Relaxed surfaces of Pd2Te (Pnma)

Miller indices refer to the conventional cell with roughly a = 8.9 Å, b = 3.9 Å, c = 6.7 Å. A slab's termination, or an adsorbate's site, needn't be the most stable one. Unless it was free, the lattice is the bulk crystal's, which may come from another functional.

A (011) slab (24 Pd and 12 Te atoms), relaxed in RPBE with the first 12 atoms held:
36
Lattice="7.7938 0 0 0 9.0389 0 0 0 23.8711" pbc="T T F"
Pd 5.26 5.19 10.549
Pd 1.363 8.368 10.549
Pd 2.323 5.608 11.114
Pd 6.22 7.95 11.114
Te 7.537 5.759 11.89
Te 3.641 7.799 11.89
Te 7.692 1.24 11.981
Te 3.795 3.28 11.981
Pd 5.112 1.089 12.757
Pd 1.215 3.431 12.757
Pd 2.175 0.671 13.323
Pd 6.072 3.849 13.323
Pd 4.34 5.523 7.805
Pd 0.443 8.035 7.805
Pd 7.1 5.448 8.133
Pd 3.203 8.111 8.133
Te 1.786 1.281 8.419
Te 5.683 3.238 8.419
Te 1.848 5.803 8.433
Te 5.745 7.755 8.433
Pd 7.017 1.091 9.361
Pd 3.12 3.429 9.361
Pd 4.007 0.851 10.182
Pd 0.111 3.669 10.182
Pd 3.428 5.37 13.689
Pd 7.325 8.188 13.689
Pd 0.419 5.61 14.51
Pd 4.316 7.948 14.51
Te 5.587 1.284 15.438
Te 1.69 3.236 15.438
Te 5.65 5.801 15.452
Te 1.753 7.757 15.452
Pd 0.335 0.928 15.738
Pd 4.232 3.591 15.738
Pd 3.095 1.004 16.066
Pd 6.992 3.516 16.066
